Relaxed structures: GaAs0.625P0.1875Sb0.1875/Ge0.875Sn0.125 on GaAs(110)

Each layer is strained to the substrate's lattice, and an alloy is one quasirandom cell.

Bulk GaAs0.625P0.1875Sb0.1875, strained in its (110) plane (10 As, 16 Ga, 3 P and 3 Sb atoms), relaxed in r2SCAN+rVV10:
32
Lattice="7.9917 0 0 0 11.302 0 0 0 8.0932" pbc="T T T"
Ga 4.034 0.022 0.985
As 2.069 4.234 1.029
Sb 5.962 4.233 1.023
Ga 3.928 5.8 0.974
As 2.033 9.889 1.026
P 5.94 9.885 1.029
Ga 0.109 5.644 1.101
Ga 7.935 11.186 1.088
As 0.012 1.368 3.043
As 3.991 1.361 3.044
Ga 2.037 2.805 3.033
As 0.005 7.096 3.049
As 3.984 7.091 3.04
Ga 2.023 8.495 3.047
Ga 5.956 8.508 2.991
Ga 5.97 2.738 3.119
As 2.045 4.233 5.044
As 5.941 4.235 5.036
Ga 7.986 5.577 4.981
As 2.044 9.886 5.042
As 5.947 9.88 5.047
Ga 0.01 11.199 4.982
Ga 3.985 0.04 5.09
Ga 3.995 5.731 5.085
Ga 5.853 2.791 6.986
Sb 0.003 1.377 7.076
P 3.982 1.376 7.073
Ga 2.126 2.854 7.087
Sb 0.005 7.089 7.076
P 3.986 7.112 7.072
Ga 2.12 8.543 7.068
Ga 5.868 8.553 7.132

A superlattice of the two layers (20 As, 32 Ga, 56 Ge, 6 P, 6 Sb and 8 Sn atoms), relaxed in r2SCAN:
128
Lattice="7.9917 0 0 0 11.302 0 0 0 32.673" pbc="T T T"
Sb 5.983 4.143 1.046
Ga 3.899 5.651 0.997
Ga 4.051 11.276 1.031
Ga 7.941 11.277 0.987
As 2.026 4.095 1.112
Ga 0.115 5.574 1.119
As 2.008 9.88 1.061
P 5.992 9.937 1.207
As 3.986 7 3.042
Ga 5.976 8.416 3.047
As 0.027 1.29 3.067
As 3.98 1.276 3.112
Ga 5.975 2.627 3.142
Ga 2.031 2.707 3.122
As 0.013 7.003 3.083
Ga 2.017 8.414 3.056
As 5.939 4.162 5.043
Ga 7.988 5.498 5.019
Ga 0.01 11.097 4.992
As 2.054 4.175 5.086
Ga 4 5.673 5.112
As 2.051 9.793 5.064
As 5.945 9.786 5.093
Ga 3.988 11.254 5.143
Ga 5.856 2.719 7.005
Sb 0.007 1.297 7.083
P 3.986 1.301 7.112
Ga 2.13 2.778 7.108
Sb 0.003 7.003 7.116
P 3.991 7.031 7.109
Ga 2.12 8.454 7.095
Ga 5.87 8.469 7.166
As 2.071 4.154 9.136
Ga 3.931 5.719 9.1
As 2.035 9.814 9.136
P 5.944 9.812 9.131
Ga 4.038 11.245 9.109
Sb 5.965 4.145 9.156
Ga 0.111 5.561 9.233
Ga 7.937 11.112 9.201
Ga 2.038 2.717 11.121
Ga 5.96 8.44 11.078
As 0.016 1.281 11.173
As 3.991 1.278 11.17
As 0.006 7.027 11.172
As 3.989 7.022 11.162
Ga 2.025 8.429 11.16
Ga 5.972 2.65 11.262
As 2.045 4.147 13.103
Ga 7.991 5.481 13.084
As 5.948 9.806 13.118
Ga 0.01 11.125 13.135
As 5.947 4.142 13.187
Ga 3.997 5.628 13.19
As 2.048 9.803 13.17
Ga 3.99 11.27 13.224
Sb 0.005 1.386 15.203
P 3.989 1.371 15.186
Ga 2.141 2.861 15.189
Sb 0.005 7.024 15.158
P 3.995 7.008 15.178
Ga 2.143 8.481 15.216
Ga 5.853 8.47 15.17
Ga 5.849 2.833 15.255
Ge 5.942 9.898 17.136
Ge 4.009 0.076 17.205
Ge 2.046 4.297 17.154
Ge 5.94 4.269 17.209
Ge 4.012 5.757 17.229
Ge 2.045 9.908 17.185
Ge 7.973 5.594 17.313
Ge 7.976 11.22 17.347
Ge 2.012 2.835 19.096
Ge 4.017 1.509 19.189
Ge 7.961 1.504 19.23
Ge 7.948 7.148 19.203
Ge 2.005 8.494 19.176
Ge 5.972 8.62 19.211
Ge 5.965 2.944 19.25
Ge 4.026 7.157 19.258
Ge 7.912 5.723 21.179
Ge 5.984 10.097 21.182
Ge 4.045 0.22 21.258
Ge 7.932 0.219 21.315
Sn 1.997 4.228 21.265
Ge 5.972 4.291 21.311
Ge 4.049 5.777 21.301
Sn 1.999 9.97 21.308
Ge 4.02 1.487 23.39
Ge 7.956 1.486 23.423
Ge 5.99 2.94 23.393
Sn 0.051 7.045 23.383
Ge 3.962 7.067 23.396
Sn 5.924 8.702 23.365
Ge 1.99 2.848 23.474
Ge 2.088 8.565 23.475
Ge 5.971 4.283 25.438
Ge 4.003 5.706 25.442
Ge 4 0.114 25.456
Ge 7.989 0.091 25.458
Ge 2.014 4.271 25.478
Ge 7.979 5.623 25.525
Ge 2.016 9.974 25.461
Ge 5.981 10.046 25.556
Ge 2.014 2.846 27.435
Ge 7.957 7.127 27.447
Ge 1.998 8.476 27.405
Ge 4.007 1.508 27.453
Ge 7.975 1.523 27.452
Ge 5.969 2.929 27.457
Ge 4.023 7.124 27.465
Ge 5.986 8.59 27.509
Ge 7.908 5.746 29.449
Ge 4.049 0.207 29.504
Ge 7.935 0.19 29.5
Ge 5.966 4.311 29.501
Sn 2.009 9.968 29.524
Ge 5.981 10.071 29.49
Sn 2.007 4.269 29.588
Ge 4.059 5.826 29.563
Ge 5.995 2.824 31.478
Ge 7.95 1.38 31.639
Ge 4.035 1.384 31.663
Ge 1.994 2.746 31.719
Sn 0.063 7.005 31.691
Ge 3.948 7.06 31.688
Ge 2.077 8.551 31.68
Sn 5.936 8.673 31.698
